Relaxed point defects in TcGe (P213)

Each is one defect in a periodic cell, named by the atoms that it adds and removes. Nearby atoms may have rearranged, and its site needn't be the most stable one. Unless it was free, the lattice is the bulk crystal's, which may come from another functional.

One Tc vacancy (Ge32Tc31, net moment 3.7 μB), relaxed in r2SCAN:
63
Lattice="9.7548 0 0 0 9.7548 0 0 0 9.7548" pbc="T T T"
Ge 2.897 4.437 0.468
Ge 7.797 4.414 0.459
Ge 7.8 9.339 0.475
Ge 2.772 9.389 0.504
Tc 5.447 0.581 0.573
Tc 0.573 5.447 0.581
Tc 5.446 5.448 0.556
Tc 4.274 7.916 1.848
Ge 1.874 1.874 1.874
Tc 4.267 2.993 1.88
Tc 9.224 3.019 1.918
Tc 9.156 7.885 1.877
Ge 6.887 1.992 1.951
Ge 1.951 6.887 1.992
Ge 6.838 6.861 1.977
Ge 9.389 0.504 2.772
Ge 4.437 0.468 2.897
Ge 4.42 5.342 2.88
Ge 9.297 5.341 2.897
Tc 1.88 4.267 2.993
Tc 6.722 4.306 3.001
Tc 1.918 9.224 3.019
Tc 6.753 9.181 3.005
Tc 7.916 1.848 4.274
Tc 2.993 1.88 4.267
Tc 3.001 6.722 4.306
Tc 7.884 6.755 4.317
Ge 0.468 2.897 4.437
Ge 5.342 2.88 4.42
Ge 0.459 7.797 4.414
Ge 5.325 7.775 4.412
Ge 2.88 4.42 5.342
Ge 7.775 4.412 5.325
Ge 2.897 9.297 5.341
Ge 7.798 9.308 5.329
Tc 0.581 0.573 5.447
Tc 5.448 0.556 5.446
Tc 0.556 5.446 5.448
Tc 5.45 5.45 5.45
Tc 4.306 3.001 6.722
Ge 6.861 1.977 6.838
Tc 9.181 3.005 6.753
Tc 4.317 7.884 6.755
Tc 9.195 7.896 6.766
Ge 1.992 1.951 6.887
Ge 1.977 6.838 6.861
Ge 6.858 6.858 6.858
Ge 4.414 0.459 7.797
Ge 9.339 0.475 7.8
Ge 4.412 5.325 7.775
Ge 9.308 5.329 7.798
Tc 1.848 4.274 7.916
Tc 6.755 4.317 7.884
Tc 1.877 9.156 7.885
Tc 6.766 9.195 7.896
Tc 3.019 1.918 9.224
Tc 7.885 1.877 9.156
Tc 3.005 6.753 9.181
Tc 7.896 6.766 9.195
Ge 5.341 2.897 9.297
Ge 0.475 7.8 9.339
Ge 5.329 7.798 9.308
Ge 0.504 2.772 9.389

One Ge vacancy (Ge31Tc32), relaxed in r2SCAN:
63
Lattice="9.7548 0 0 0 9.7548 0 0 0 9.7548" pbc="T T T"
Ge 2.859 4.411 0.491
Ge 7.803 4.4 0.472
Ge 7.807 9.343 0.462
Ge 2.752 9.378 0.494
Tc 5.461 0.573 0.557
Tc 5.45 5.448 0.56
Tc 0.558 5.461 0.573
Tc 4.268 7.917 1.842
Tc 1.855 1.854 1.854
Ge 6.882 2.009 1.94
Tc 4.275 2.984 1.869
Tc 9.289 2.961 1.932
Tc 9.143 7.876 1.874
Ge 1.94 6.881 2.009
Ge 6.828 6.871 1.982
Ge 9.378 0.494 2.751
Ge 4.411 0.491 2.858
Ge 4.408 5.329 2.881
Ge 9.288 5.325 2.89
Tc 1.869 4.275 2.984
Tc 6.732 4.315 3.007
Tc 6.736 9.198 3.003
Tc 1.933 9.289 2.961
Tc 7.918 1.842 4.268
Tc 2.985 1.869 4.275
Tc 3.008 6.732 4.315
Tc 7.887 6.751 4.315
Ge 0.492 2.858 4.411
Ge 5.33 2.881 4.408
Ge 0.472 7.802 4.4
Ge 5.323 7.778 4.406
Ge 2.882 4.408 5.329
Ge 7.778 4.406 5.323
Ge 2.891 9.287 5.325
Ge 7.798 9.305 5.327
Tc 5.448 0.56 5.449
Tc 0.561 5.449 5.448
Tc 5.445 5.445 5.445
Tc 0.573 0.557 5.461
Tc 4.316 3.007 6.732
Tc 9.199 3.003 6.736
Ge 6.871 1.982 6.827
Tc 4.316 7.887 6.751
Tc 9.19 7.885 6.761
Ge 2.009 1.94 6.881
Ge 1.982 6.827 6.871
Ge 6.853 6.852 6.852
Ge 4.401 0.472 7.802
Ge 9.344 0.462 7.807
Ge 4.407 5.323 7.778
Ge 9.305 5.327 7.798
Tc 1.843 4.268 7.917
Tc 6.752 4.315 7.887
Tc 1.875 9.142 7.876
Tc 6.761 9.189 7.885
Tc 7.877 1.874 9.142
Tc 3.003 6.736 9.198
Tc 7.886 6.761 9.189
Tc 2.961 1.932 9.289
Ge 5.325 2.89 9.288
Ge 0.462 7.807 9.344
Ge 5.328 7.798 9.305
Ge 0.494 2.751 9.378
